Relaxed point defects in CsDyCdS3 (Cmcm)

Each is one defect in a periodic cell, named by the atoms that it adds and removes. Nearby atoms may have rearranged, and its site needn't be the most stable one. Unless it was free, the lattice is the bulk crystal's, which may come from another functional.

Cs in place of one S atom (Cd8Cs9Dy8S23, charge +2, atomic moments summing to 0.4 μB), loosely relaxed in r2SCAN+rVV10:
48
Lattice="6.1581 7.6703 0 4.1054 0 10.6903 10.2635 -7.6703 0" pbc="T T T"
Dy 4.131 -0.02 0.014
Dy 12.294 0.001 0.021
Dy 8.196 0.054 0.034
S 2.055 1.739 0.406
S 8.188 -5.944 0.47
S 6.156 1.81 0.502
S 10.27 1.812 0.543
Cs 10.257 -3.769 1.864
Cs 14.37 -3.665 2.631
Cs 6.136 -3.634 2.625
S 4.101 -0.854 2.692
S 16.441 -0.863 2.7
Cd 14.382 0.617 2.675
Cd 2.062 0.705 2.655
Cd 6.144 0.664 2.687
Cd 10.252 0.706 2.745
Cs 8.203 4.007 2.677
S 8.237 -0.851 2.806
S 12.273 -0.842 2.835
S 14.501 1.942 4.814
S 12.339 -5.904 4.902
S 6.032 1.893 4.869
S 10.243 1.804 4.974
Cs 10.436 -3.173 5.25
Dy 4.083 -0.073 5.372
Dy 16.466 -0.058 5.352
Dy 8.001 0.296 5.395
Dy 12.505 0.386 5.395
S 6.28 -1.773 5.812
S 14.211 -1.705 5.796
S 8.188 5.828 5.837
Cd 10.283 -0.589 7.876
Cd 14.364 -0.571 7.986
S 4.108 0.769 8.034
S 16.441 0.899 8.02
Cs 6.136 3.681 7.994
Cd 6.174 -0.738 8.062
Cd 18.44 -0.705 8.055
S 8.181 0.877 8.055
S 12.323 0.969 8.067
Cs 10.225 3.702 8.091
Cs 12.482 -4.064 8.354
Cs 14.321 3.674 8.4
S 10.317 -1.759 10.131
S 14.352 -1.724 10.147
S 18.413 -1.84 10.259
S 12.334 5.819 10.269
Dy 10.266 7.562 10.689

Cs in place of one S atom (Cd8Cs9Dy8S23, charge -2, atomic moments summing to 0.5 μB), relaxed in r2SCAN+rVV10:
48
Lattice="6.1581 7.6703 0 4.1054 0 10.6903 10.2635 -7.6703 0" pbc="T T T"
Dy 0.344 -0.176 0.122
S 6.082 1.747 0.218
S 8.37 -6.044 0.387
S 10.303 1.804 0.401
S 2.087 1.83 0.576
S 8.706 5.928 0.877
Cs 6.636 -3.71 1.729
Cs 7.609 3.396 2.348
S 12.329 -0.849 2.642
S 8.104 -0.676 2.572
Cd 5.492 0.28 2.578
Cd 14.446 0.636 2.647
Cd 10.266 0.662 2.615
Cs 10.308 -3.692 2.664
Cs 14.252 -3.677 2.671
Cd 2.615 0.357 2.728
S 16.456 -0.842 2.818
Cs 10.213 4.908 3.763
S 10.275 1.815 4.82
S 14.302 1.902 4.793
S 6.106 1.964 4.799
S 12.166 -5.638 4.903
Dy 12.33 0.04 5.282
Dy 8.061 0.143 5.254
Dy 16.462 0.149 5.324
Dy 4.046 0.5 5.576
S 10.202 -1.711 5.663
S 14.374 -1.724 5.799
S 6.047 -1.515 5.817
S 8.215 6.094 5.974
Cd 10.215 -0.457 7.802
S 8.163 0.998 7.828
Cs 14.345 3.791 7.824
Cs 12.267 -3.871 7.897
S 12.356 0.942 7.928
Cd 14.376 -0.63 8.014
Cs 10.243 3.712 8.001
S 16.403 0.916 8.082
Cs 6.202 3.768 8.081
Cd 18.582 -0.474 8.178
S 4.096 1.131 8.151
Cd 6.056 -0.797 8.261
S 10.276 -1.753 9.897
S 14.341 -1.798 10.207
S 18.57 -1.841 10.253
Dy 8.146 0.051 10.438
Dy 12.232 0.052 10.619
Dy 16.472 -0.052 10.678

Cs in place of one Dy atom (Cd8Cs9Dy7S24, charge -2), relaxed in r2SCAN+rVV10:
48
Lattice="6.1581 7.6703 0 4.1054 0 10.6903 10.2635 -7.6703 0" pbc="T T T"
Dy 12.281 -0.021 0.031
Cs 6.159 7.641 0.002
S 6.239 1.833 0.441
S 10.196 1.815 0.475
S 2.458 2.024 0.602
S 13.951 1.995 0.651
Cs 10.253 -3.714 2.592
S 4.108 -0.863 2.606
Cd 2.019 0.695 2.638
Cd 6.161 0.67 2.62
Cs 8.214 4.038 2.577
Cs 6.085 -3.638 2.749
S 8.224 -0.861 2.673
S 12.291 -0.887 2.727
Cd 10.277 0.692 2.671
Cd 14.386 0.656 2.681
Cs 14.417 -3.623 2.757
S 16.422 -0.886 2.983
S 6.189 1.803 4.807
S 12.311 -5.839 4.863
S 10.266 1.827 4.877
S 14.344 1.803 4.912
Dy 4.082 -0.032 5.265
Dy 8.212 0.01 5.328
Dy 12.314 0.002 5.359
Dy 16.44 0.043 5.429
S 6.183 -1.793 5.772
S 10.26 -1.814 5.807
S 8.209 5.848 5.822
S 14.333 -1.792 5.885
S 4.103 0.883 7.721
Cs 6.096 3.626 7.929
Cs 14.444 3.647 7.921
Cd 6.146 -0.651 8.005
Cd 10.25 -0.681 8.015
S 8.236 0.899 7.96
S 12.3 0.876 8.014
Cs 12.316 -4.031 8.121
Cd 14.361 -0.66 8.07
Cd 18.498 -0.691 8.051
S 16.415 0.874 8.084
Cs 10.273 3.725 8.083
S 6.596 -2.003 10.024
S 18.043 -2.027 10.08
S 10.336 -1.793 10.216
S 14.281 -1.824 10.247
Dy 8.238 0.03 10.658
Dy 12.318 0.01 10.689

Cs in place of one Dy atom (Cd8Cs9Dy7S24, charge -1, atomic moments summing to 0.7 μB), relaxed in r2SCAN+rVV10:
48
Lattice="6.1581 7.6703 0 4.1054 0 10.6903 10.2635 -7.6703 0" pbc="T T T"
Dy 12.243 0.014 0.04
Cs 6.158 7.639 0
S 6.216 1.844 0.443
S 10.187 1.828 0.476
S 2.442 2.003 0.58
S 13.967 1.991 0.642
S 4.115 -0.859 2.597
Cd 2.026 0.68 2.647
Cd 6.166 0.675 2.63
Cs 8.214 4.037 2.622
Cs 10.24 -3.71 2.656
S 8.225 -0.854 2.661
S 12.282 -0.877 2.716
Cd 10.267 0.701 2.682
Cd 14.378 0.652 2.688
Cs 6.101 -3.64 2.781
Cs 14.401 -3.628 2.826
S 16.418 -0.88 2.972
S 6.189 1.809 4.811
S 12.315 -5.851 4.865
S 10.264 1.818 4.891
S 14.34 1.812 4.906
Dy 4.095 -0.038 5.264
Dy 8.207 0.009 5.33
Dy 12.319 0.003 5.357
Dy 16.427 0.047 5.428
S 6.186 -1.801 5.776
S 10.263 -1.804 5.797
S 8.208 5.859 5.826
S 14.333 -1.801 5.879
S 4.105 0.878 7.728
Cs 6.113 3.629 7.858
Cs 14.432 3.648 7.889
Cd 10.258 -0.689 8.006
Cd 18.49 -0.674 8.043
Cd 6.154 -0.647 7.997
S 8.244 0.89 7.971
S 12.3 0.869 8.026
Cs 10.285 3.718 8.022
Cs 12.314 -4.032 8.078
Cd 14.356 -0.663 8.058
S 16.407 0.871 8.092
S 6.587 -1.995 10.034
S 18.057 -2.01 10.102
S 10.341 -1.817 10.212
S 14.306 -1.824 10.248
Dy 8.284 0.004 10.65
Dy 12.313 0.011 10.689

Cs in place of one Cd atom (Cd7Cs9Dy8S24, charge -1), loosely relaxed in r2SCAN+rVV10:
48
Lattice="6.1581 7.6703 0 4.1054 0 10.6903 10.2635 -7.6703 0" pbc="T T T"
Dy 4.114 -0.127 0.022
S 8.161 -5.921 0.46
S 2.038 1.685 0.488
S 6.028 1.779 0.467
Cs 10.608 -3.787 2.534
Cs 11.067 2.512 2.513
S 16.378 -0.917 2.648
S 12.154 -0.757 2.632
Cd 14.296 0.559 2.64
Cs 14.294 -3.667 2.7
S 4.182 -1.014 2.712
S 8.547 -0.025 2.677
Cd 2.094 0.504 2.671
Cd 6.128 0.705 2.7
Cs 7.912 3.981 2.744
Cs 7.324 -2.925 2.981
S 12.279 -5.956 4.837
S 14.328 1.733 4.818
S 6.001 1.836 4.93
Dy 12.167 -0.082 5.312
Dy 16.36 -0.093 5.334
Dy 4.075 -0.068 5.363
Dy 8.259 0.204 5.36
S 10.267 1.795 5.397
S 10.097 -1.884 5.728
S 14.294 -1.89 5.787
S 6.147 -1.769 5.828
S 8.183 5.762 5.76
Cs 14.274 3.559 7.749
S 16.427 0.68 7.93
Cd 10.173 -0.842 8.001
Cd 14.309 -0.789 8.03
Cd 18.456 -0.839 7.991
S 12.225 0.648 7.973
S 4.052 0.754 8.034
Cs 6.115 3.584 8.016
Cs 12.218 -4.101 8.066
Cd 6.128 -0.768 8.077
S 8.151 0.761 8.124
Cs 10.275 3.588 8.225
S 14.297 -1.964 10.232
S 18.431 -1.901 10.228
S 10.271 -1.882 10.279
S 12.263 5.772 10.286
S 14.352 1.653 10.466
Dy 16.308 -0.114 10.667
Dy 20.467 -0.071 10.688
Dy 12.35 0.053 10.684

Dy in place of one S atom (Cd8Cs8Dy9S23, charge +1, atomic moments summing to 1.2 μB), loosely relaxed in r2SCAN+rVV10:
48
Lattice="6.1581 7.6703 0 4.1054 0 10.6903 10.2635 -7.6703 0" pbc="T T T"
Dy 12.381 0.143 0.015
Dy 8.18 0.292 0.043
Dy 10.271 -7.591 0.116
S 8.267 -5.767 0.543
S 1.984 1.849 0.646
S 10.253 2.303 0.61
S 6.158 1.959 0.662
Dy 4.137 -2.473 1.07
Cs 10.362 -3.644 2.637
S 8.228 -0.739 2.576
Cd 2.582 0.007 2.592
Cd 5.594 0.015 2.582
S 16.459 -0.927 2.671
S 12.292 -0.717 2.658
Cd 14.464 0.638 2.704
Cd 10.258 0.836 2.671
Cs 14.261 -3.718 2.791
Cs 6.495 -3.809 3.183
Cs 7.864 3.776 3.206
S 12.371 -6.088 4.689
S 6.004 1.547 4.718
S 14.454 1.713 4.944
S 10.263 1.805 4.947
Dy 8.155 -0.032 5.193
Dy 16.505 -0.079 5.312
Dy 12.321 -0.035 5.342
Dy 4.046 -0.069 5.499
S 10.244 -1.829 5.768
S 6.161 -1.868 5.881
S 14.357 -1.829 5.865
S 8.199 5.741 5.968
S 8.194 1.005 7.807
Cs 14.406 3.654 7.793
Cd 10.208 -0.592 7.905
Cs 12.335 -3.986 7.955
Cd 6.232 -0.595 7.99
Cd 14.374 -0.606 8.023
S 12.281 0.9 8.016
S 16.458 0.899 8.023
Cd 18.442 -0.7 8.112
S 4.109 0.811 8.081
Cs 10.303 3.757 8.113
Cs 16.325 -3.936 8.163
S 6.263 -1.731 10.209
S 10.199 -1.607 10.194
S 14.335 -1.509 10.32
S 18.433 -1.715 10.356
Dy 8.213 0.603 10.461

Dy in place of one S atom (Cd8Cs8Dy9S23, charge +3), loosely relaxed in r2SCAN+rVV10:
48
Lattice="6.1581 7.6703 0 4.1054 0 10.6903 10.2635 -7.6703 0" pbc="T T T"
Dy 12.398 0.07 0.012
Dy 8.203 0.24 0.023
Dy 10.221 -7.535 0.15
S 8.23 -5.778 0.563
S 2.035 1.86 0.622
S 6.158 1.939 0.645
S 10.238 2.181 0.564
Dy 4.141 -2.845 0.722
S 8.087 -0.727 2.59
Cd 5.588 0.304 2.643
Cs 10.341 -3.639 2.654
S 16.579 -0.853 2.688
S 12.287 -0.733 2.661
Cd 2.572 0.303 2.652
Cd 14.467 0.627 2.721
Cd 10.225 0.742 2.7
Cs 14.295 -3.615 2.786
Cs 6.49 -3.796 3.233
Cs 7.893 3.836 3.245
S 12.378 -5.974 4.761
S 6.031 1.683 4.776
S 14.432 1.739 4.923
S 10.248 1.814 4.92
Dy 8.141 0.006 5.214
Dy 12.333 -0.032 5.343
Dy 16.499 -0.022 5.357
Dy 4.065 0.087 5.61
S 10.213 -1.793 5.772
S 6.12 -1.795 5.869
S 14.378 -1.794 5.855
S 8.266 5.855 5.92
Cs 14.392 3.624 7.643
Cs 12.342 -3.968 7.934
Cd 10.206 -0.582 7.901
S 8.189 1.009 7.87
Cd 6.217 -0.595 8.009
Cd 14.373 -0.616 8.036
S 12.266 0.884 8.042
Cs 16.342 -3.883 8.13
Cd 18.465 -0.681 8.119
S 16.458 0.893 8.05
Cs 10.296 3.766 8.054
S 4.136 0.864 8.167
S 10.146 -1.644 10.236
S 6.311 -1.712 10.279
S 14.316 -1.547 10.335
S 18.492 -1.721 10.352
Dy 8.223 0.587 10.457

Dy in place of one S atom (Cd8Cs8Dy9S23, charge +5), relaxed in r2SCAN+rVV10:
48
Lattice="6.1581 7.6703 0 4.1054 0 10.6903 10.2635 -7.6703 0" pbc="T T T"
Dy 10.274 -7.577 0.01
Dy 4.142 0.02 0.103
S 2.181 1.81 0.299
S 8.265 -5.61 0.455
S 6.186 1.862 0.622
S 10.15 1.939 0.728
Cs 10.751 -3.542 1.42
Cd 10.127 0.111 2.334
Cs 5.867 -3.61 2.518
Cd 2.063 0.949 2.637
Cd 14.42 0.963 2.642
Cs 14.518 -3.552 2.665
S 12.424 -0.669 2.737
S 16.421 -0.58 2.714
Cd 6.308 0.531 2.686
Cs 8.099 4.158 2.739
S 4.044 -0.66 2.797
S 8.324 -1.356 3.082
Dy 9.585 -3.61 4.455
S 11.72 -5.14 4.566
S 6.335 1.7 4.884
S 14.147 2.081 4.931
Dy 12.544 -0.094 5.342
Dy 16.492 0.235 5.323
Dy 4.274 -0.087 5.448
Dy 8 -0.188 5.563
S 14.521 -1.615 5.816
S 8.18 6.154 5.761
S 6.137 -1.937 5.999
S 10.385 -1.686 5.965
S 12.239 1.07 7.835
Cd 14.468 -0.28 7.924
Cs 6.234 3.77 7.864
Cd 18.458 -0.519 8.031
S 4.15 0.933 7.984
S 8.215 0.857 8.037
S 16.513 1.197 7.959
Cs 12.529 -3.81 8.125
Cd 6.129 -0.649 8.2
Cd 10.264 -0.559 8.182
Cs 10.138 3.816 8.412
Cs 14.347 3.812 8.519
S 14.382 -1.358 10.097
S 10.428 -1.675 10.35
S 18.37 -1.576 10.264
Dy 12.286 0.325 10.426
S 12.297 5.917 10.386
Dy 16.499 0.352 10.589

Dy in place of one S atom (Cd8Cs8Dy9S23, charge -1), relaxed in r2SCAN+rVV10:
48
Lattice="6.1581 7.6703 0 4.1054 0 10.6903 10.2635 -7.6703 0" pbc="T T T"
Dy 16.416 -0.003 0.015
S 2.133 1.805 0.375
S 8.218 -5.937 0.487
S 10.215 1.722 0.549
S 6.259 1.808 0.547
Cs 10.317 -3.823 1.958
Cs 6.087 -3.789 2.448
S 16.496 -0.766 2.589
Cd 10.97 -0.007 2.597
Cd 2.152 0.691 2.589
Cs 8.243 4.028 2.584
S 4.206 -0.845 2.662
Cd 6.3 0.599 2.718
Cs 14.227 -3.416 2.778
Cd 13.98 0.518 2.84
S 8.358 -0.925 2.946
S 11.409 -2.293 4.708
S 10.439 1.778 4.709
S 12.456 -5.811 4.776
S 6.087 2.035 4.789
S 14.709 2.513 5.141
Dy 8.929 -2.622 5.156
Dy 16.35 0.289 5.151
Dy 4.091 0.067 5.316
Dy 12.43 0.023 5.367
Dy 8.211 0.644 5.446
S 8.244 5.972 5.732
S 6.407 -1.603 5.795
S 14.621 -1.636 5.851
Cd 9.982 -0.966 7.63
Cs 12.407 -3.9 7.875
Cd 18.471 -0.63 7.957
Cd 6.287 -0.507 8.042
Cd 14.43 -0.466 7.987
S 12.189 0.739 8.017
S 4.137 0.879 7.975
S 16.508 1.018 7.955
Cs 6.147 3.81 7.995
Cs 10.394 3.77 7.964
S 8.245 1.144 8.105
Cs 14.279 3.552 8.561
S 14.425 -1.757 10.099
S 10.286 -1.745 10.137
S 18.455 -1.778 10.174
S 12.379 5.927 10.183
Dy 16.424 0.128 10.542
Dy 12.357 -0.003 10.634
Dy 8.332 0.065 10.667

Dy in place of one S atom (Cd8Cs8Dy9S23, charge -3), loosely relaxed in r2SCAN+rVV10:
48
Lattice="6.1581 7.6703 0 4.1054 0 10.6903 10.2635 -7.6703 0" pbc="T T T"
Dy 12.323 0.182 0.024
Dy 10.354 -7.592 0.084
Dy 7.962 0.141 0.131
S 6.196 2.093 0.403
S 8.259 -5.746 0.526
S 1.949 1.954 0.526
S 10.31 2.21 0.565
Dy 4.18 -2.375 1.321
S 8.371 -0.74 2.645
Cd 2.597 -0.15 2.642
Cd 5.599 -0.191 2.612
Cs 14.31 -3.834 2.707
Cs 10.375 -3.695 2.689
S 16.354 -0.91 2.69
S 12.321 -0.768 2.673
Cd 14.414 0.671 2.689
Cd 10.325 0.841 2.655
Cs 6.494 -3.748 3.106
Cs 7.932 3.797 3.055
S 5.996 1.609 4.653
S 12.339 -6.038 4.782
S 14.445 1.755 4.94
S 10.321 1.86 4.915
Dy 8.125 0.071 5.22
Dy 16.508 -0.065 5.268
Dy 4.09 -0.163 5.353
Dy 12.292 0 5.367
S 10.26 -1.792 5.777
S 6.23 -1.835 5.91
S 14.344 -1.812 5.874
S 8.127 5.741 5.985
S 8.193 1.211 7.734
Cs 12.339 -3.999 7.9
Cd 10.057 -0.563 7.946
Cs 14.362 3.671 7.911
Cd 14.342 -0.589 8.04
S 12.241 0.861 8.03
S 16.42 0.928 8.037
Cd 6.405 -0.658 8.096
Cd 18.443 -0.642 8.091
S 4.168 0.731 8.058
Cs 10.333 3.827 8.089
Cs 16.313 -3.924 8.186
S 10.177 -1.784 10.143
S 18.404 -1.687 10.33
S 14.321 -1.557 10.309
S 12.409 5.916 10.417
Dy 8.21 0.518 10.515

Dy in place of one S atom (Cd8Cs8Dy9S23, charge +2, atomic moments summing to 0.6 μB), relaxed in r2SCAN+rVV10:
48
Lattice="6.1581 7.6703 0 4.1054 0 10.6903 10.2635 -7.6703 0" pbc="T T T"
Dy 12.372 -0.049 0.022
Dy 8.18 0.103 0.053
Dy 10.249 -7.494 0.164
Dy 10.262 4.433 0.191
S 10.28 1.847 0.521
S 8.159 -5.816 0.551
S 2.044 1.921 0.609
S 6.219 1.923 0.61
Cs 10.272 -3.679 2.678
S 12.272 -0.838 2.683
S 16.622 -0.768 2.711
S 8.04 -0.711 2.665
Cd 2.629 0.49 2.73
Cd 5.559 0.486 2.73
Cd 14.417 0.563 2.679
Cs 14.376 -3.589 2.778
Cd 10.216 0.667 2.761
Cs 6.353 -3.694 3.153
Cs 8.042 3.966 3.194
S 14.387 1.706 4.84
S 12.316 -5.846 4.877
S 6.106 1.836 4.885
S 10.284 1.811 4.945
Dy 8.127 0.084 5.273
Dy 12.337 -0.057 5.361
Dy 16.493 0.014 5.363
Dy 4.08 0.233 5.615
S 10.199 -1.768 5.777
S 14.396 -1.806 5.86
S 6.082 -1.704 5.868
S 8.307 5.951 5.909
Cs 14.348 3.62 7.298
Cd 10.206 -0.613 7.946
Cs 12.323 -3.958 8.011
S 8.204 0.992 7.955
Cs 16.403 -3.882 8.08
Cd 6.2 -0.598 8.061
Cd 14.367 -0.65 8.051
Cd 18.492 -0.621 8.125
S 12.28 0.854 8.057
S 16.425 0.883 8.079
Cs 10.295 3.76 8.076
S 4.147 0.934 8.198
S 10.16 -1.659 10.274
S 14.311 -1.706 10.3
S 18.556 -1.745 10.326
S 6.257 -1.643 10.353
Dy 8.227 0.518 10.561

Dy in place of one S atom (Cd8Cs8Dy9S23, charge +4, atomic moments summing to 0.4 μB), relaxed in r2SCAN+rVV10:
48
Lattice="6.1581 7.6703 0 4.1054 0 10.6903 10.2635 -7.6703 0" pbc="T T T"
Dy 4.16 0.05 0.105
S 2.186 1.842 0.311
S 8.226 -5.668 0.433
S 6.268 1.793 0.602
S 10.169 1.84 0.74
Cs 10.655 -3.519 1.452
Cs 5.863 -3.599 2.502
Cs 14.492 -3.537 2.643
Cd 14.372 0.9 2.632
S 12.35 -0.684 2.694
S 16.431 -0.573 2.695
Cd 6.342 0.501 2.696
Cd 2.047 0.988 2.655
Cs 8.092 4.157 2.707
S 4.034 -0.637 2.791
Cd 10.162 0.639 2.931
S 8.379 -1.275 2.96
Dy 9.435 -3.528 4.445
S 11.595 -5.071 4.519
S 6.289 1.719 4.877
S 14.085 2.079 4.902
Dy 12.436 -0.062 5.319
Dy 16.455 0.272 5.311
Dy 4.344 -0.15 5.444
Dy 8.124 -0.062 5.494
S 14.475 -1.587 5.714
S 8.176 6.193 5.735
S 6.278 -1.923 5.953
S 10.355 -1.752 6.03
Cd 14.455 -0.311 7.847
Cs 6.24 3.796 7.843
S 12.255 1.006 7.924
Cs 12.513 -3.862 8.045
Cd 18.454 -0.509 8.026
S 4.187 0.902 7.963
S 8.253 0.894 8.031
S 16.496 1.165 7.966
Cd 6.205 -0.655 8.162
Cd 10.278 -0.564 8.224
Cs 10.212 3.794 8.426
Cs 14.346 3.755 8.556
S 14.449 -1.517 9.935
S 18.416 -1.609 10.243
S 10.379 -1.744 10.361
S 12.324 5.942 10.366
Dy 12.39 0.118 10.568
Dy 14.382 -7.566 10.685
Dy 16.43 0.244 10.654

Dy in place of one S atom (Cd8Cs8Dy9S23, charge -2, atomic moments summing to 0.7 μB), loosely relaxed in r2SCAN+rVV10:
48
Lattice="6.1581 7.6703 0 4.1054 0 10.6903 10.2635 -7.6703 0" pbc="T T T"
Dy 16.417 -0.01 0.014
S 2.129 1.804 0.39
S 8.218 -5.943 0.49
S 6.259 1.814 0.532
S 10.209 1.711 0.565
Cs 10.305 -3.835 1.969
Cs 6.107 -3.788 2.472
S 16.503 -0.793 2.579
Cd 10.976 -0.016 2.612
Cd 2.153 0.666 2.599
Cs 8.257 4.021 2.609
S 4.213 -0.852 2.657
Cd 6.301 0.627 2.719
Cs 14.235 -3.423 2.797
S 8.346 -0.927 2.856
Cd 13.976 0.512 2.853
S 11.485 -2.285 4.654
S 10.459 1.808 4.695
S 12.431 -5.821 4.772
S 6.024 2.045 4.774
Dy 8.982 -2.538 5.108
Dy 16.292 0.338 5.138
S 14.688 2.551 5.248
Dy 4.123 0.064 5.309
Dy 12.427 0.043 5.388
Dy 8.229 0.651 5.432
S 8.236 5.977 5.728
S 6.374 -1.6 5.779
S 14.632 -1.63 5.876
Cd 9.981 -1.045 7.633
Cs 12.391 -3.89 7.827
Cd 18.467 -0.624 7.945
Cs 10.406 3.768 7.872
Cd 6.301 -0.508 8.021
Cd 14.422 -0.445 8.002
S 12.17 0.714 8.049
S 4.139 0.881 7.983
S 16.509 1.023 7.974
Cs 6.16 3.799 7.969
S 8.266 1.131 8.117
Cs 14.243 3.545 8.585
S 14.438 -1.776 10.096
S 10.276 -1.754 10.191
S 18.458 -1.783 10.165
S 12.372 5.934 10.173
Dy 16.419 0.122 10.553
Dy 12.354 -0.036 10.688
Dy 8.338 0.07 10.662

Dy in place of one Cs atom (Cd8Cs7Dy9S24, charge +2), loosely relaxed in r2SCAN+rVV10:
48
Lattice="6.1581 7.6703 0 4.1054 0 10.6903 10.2635 -7.6703 0" pbc="T T T"
Dy 4.071 -0.025 0.036
S 2.088 1.822 0.284
S 8.115 -5.93 0.433
S 6.291 1.636 0.466
S 10.251 1.647 0.479
Cs 4.289 3.965 2.422
Cs 6.007 -3.732 2.558
S 16.44 -0.731 2.642
Cd 6.255 0.517 2.648
Cd 14.348 0.691 2.64
Cd 1.973 0.967 2.603
S 4.002 -0.693 2.703
Cd 10.256 0.613 2.685
Cs 8.208 4.023 2.689
S 8.37 -1.198 2.766
S 12.218 -1.109 2.759
Dy 10.443 -2.993 3.562
S 11.75 -5.161 4.496
S 6.229 1.73 4.814
S 14.214 1.963 4.772
S 10.231 1.733 4.884
Dy 16.347 0.21 5.272
Dy 4.3 -0.15 5.362
Dy 8.2 0.001 5.399
Dy 12.389 0.1 5.391
S 8.158 6.13 5.646
S 14.409 -1.7 5.68
S 6.195 -1.905 5.837
S 10.286 -1.901 5.885
Cd 18.481 -0.657 7.944
S 4.146 0.845 7.927
Cs 6.229 3.66 7.876
Cd 14.426 -0.818 7.977
S 12.351 0.737 8.044
S 8.231 0.772 8.008
S 16.392 0.855 7.995
Cs 12.352 -4.054 8.099
Cd 6.156 -0.755 8.062
Cd 10.269 -0.688 8.132
Cs 10.276 3.608 8.103
Cs 14.327 3.611 8.212
S 18.513 -1.824 10.125
S 14.433 -1.952 10.182
S 10.243 -1.906 10.263
S 12.298 5.832 10.267
Dy 16.429 -0.096 10.583
Dy 14.371 -7.635 10.655
Dy 12.388 -0.201 10.676

Dy in place of one Cs atom (Cd8Cs7Dy9S24, charge +1, atomic moments summing to 0.6 μB), loosely relaxed in r2SCAN+rVV10:
48
Lattice="6.1581 7.6703 0 4.1054 0 10.6903 10.2635 -7.6703 0" pbc="T T T"
Dy 4.078 0.041 0.001
Dy 8.217 -0.205 0.096
S 2.033 1.841 0.326
S 6.204 1.735 0.359
S 14.25 1.728 0.428
S 10.237 1.626 0.502
Cs 4.313 3.956 2.458
Cs 6.019 -3.72 2.566
Cd 6.425 0.697 2.636
Cd 14.366 0.715 2.645
Cd 2.004 0.89 2.615
S 8.578 -1.563 2.72
S 16.435 -0.75 2.651
S 4.097 -0.628 2.668
Cd 10.183 0.504 2.678
Cs 8.255 4.054 2.671
S 12.301 -1.08 2.755
Dy 10.616 -3.015 3.661
S 11.867 -5.29 4.58
S 10.219 1.702 4.844
S 14.257 1.942 4.799
S 6.147 1.806 4.903
Dy 8.165 -0.069 5.228
Dy 4.241 -0.049 5.315
Dy 16.362 0.164 5.298
Dy 12.368 0.11 5.414
S 14.385 -1.704 5.703
S 8.162 6.09 5.655
S 6.115 -1.857 5.773
S 10.298 -1.894 5.939
S 4.109 0.847 7.947
S 8.191 0.783 7.921
Cs 6.197 3.658 7.914
Cd 14.39 -0.789 7.997
Cd 6.143 -0.731 8.012
Cd 18.467 -0.672 7.952
S 16.387 0.847 8.005
Cs 10.243 3.622 8.028
Cs 12.332 -4.036 8.123
Cd 10.247 -0.626 8.137
S 12.339 0.773 8.061
Cs 14.325 3.631 8.198
S 18.494 -1.844 10.132
S 14.396 -1.938 10.175
S 12.286 5.87 10.237
S 10.205 -1.885 10.256
Dy 14.35 -7.64 10.649
Dy 16.402 -0.123 10.616

Cd in place of one S atom (Cd9Cs8Dy8S23, charge +2), loosely relaxed in r2SCAN+rVV10:
48
Lattice="6.1581 7.6703 0 4.1054 0 10.6903 10.2635 -7.6703 0" pbc="T T T"
Dy 4.092 -0.09 0.007
Dy 8.211 -0.032 0.044
Dy 12.312 -0.023 0.02
Dy 6.164 7.57 0.001
S 2.068 1.726 0.398
S 6.143 1.736 0.438
S 8.207 -5.929 0.455
S 10.252 1.77 0.517
Cs 10.291 -3.75 2.214
Cs 6.129 -3.645 2.617
Cd 6.095 0.649 2.644
Cs 8.163 3.991 2.633
Cs 14.355 -3.643 2.656
S 4.067 -0.884 2.666
S 16.446 -0.838 2.702
Cd 2.064 0.728 2.661
Cd 10.249 0.714 2.74
Cd 14.427 0.689 2.681
S 8.22 -0.858 2.77
S 12.303 -0.803 2.869
S 6.028 1.873 4.828
S 14.566 2.036 4.821
S 12.328 -5.819 4.883
S 10.227 1.713 5.012
Dy 7.942 0.211 5.332
Cd 10.551 -2.143 5.418
Dy 4.034 -0.046 5.356
Dy 16.5 0.024 5.358
Dy 12.602 0.439 5.367
S 6.178 -1.804 5.758
S 14.263 -1.653 5.755
S 8.169 5.84 5.812
Cd 10.301 -0.642 7.936
Cd 6.12 -0.831 8.026
Cd 14.393 -0.706 8.026
S 4.103 0.748 8.023
S 8.193 0.732 7.985
S 12.328 0.858 8.039
Cs 6.146 3.631 8.013
Cd 18.449 -0.76 8.056
S 16.433 0.838 8.057
Cs 10.201 3.644 8.077
Cs 12.413 -4.079 8.196
Cs 14.367 3.642 8.256
S 10.31 -1.854 10.112
S 14.372 -1.813 10.222
S 12.308 5.766 10.244
S 18.433 -1.854 10.275

Cd in place of one S atom (Cd9Cs8Dy8S23, charge +4), relaxed in r2SCAN+rVV10:
48
Lattice="6.1581 7.6703 0 4.1054 0 10.6903 10.2635 -7.6703 0" pbc="T T T"
Dy 12.392 -0.029 0.016
Cd 10.277 4.303 0
Dy 16.345 0.014 0.136
S 8.232 -5.858 0.516
S 2.06 1.827 0.533
S 6.131 1.9 0.482
S 10.264 1.916 0.472
Cs 10.215 -3.572 2.623
S 8.178 -0.727 2.647
S 16.497 -0.852 2.733
S 12.262 -0.801 2.672
Cd 14.375 0.621 2.691
Cd 10.285 0.776 2.737
Cd 6.318 0.976 2.698
Cs 14.319 -3.573 2.772
Cd 1.842 0.946 2.767
Cs 6.343 -3.721 3.001
Cs 8.201 4.075 3.117
S 14.397 1.736 4.861
S 6.096 1.845 4.921
S 12.363 -5.837 4.971
S 10.267 1.818 4.957
Dy 8.217 0.008 5.312
Dy 12.33 -0.055 5.361
Dy 16.411 -0.032 5.439
Dy 4.101 0.161 5.695
S 10.215 -1.816 5.799
S 6.094 -1.737 5.796
S 14.375 -1.826 5.868
S 8.301 5.949 5.874
Cs 14.336 3.564 7.422
Cd 10.224 -0.738 8.001
S 8.188 0.881 7.972
Cs 10.251 3.695 8.015
Cs 12.344 -3.989 8.106
Cd 6.199 -0.767 8.065
Cd 14.358 -0.67 8.053
Cd 18.467 -0.676 8.118
S 12.245 0.806 8.062
S 16.426 0.861 8.075
Cs 6.133 3.753 8.083
S 4.18 0.837 8.212
S 18.504 -1.813 10.309
S 14.325 -1.675 10.319
S 10.123 -1.748 10.36
S 12.47 5.889 10.386
Dy 8.206 0.326 10.481
Dy 12.316 0.07 10.68
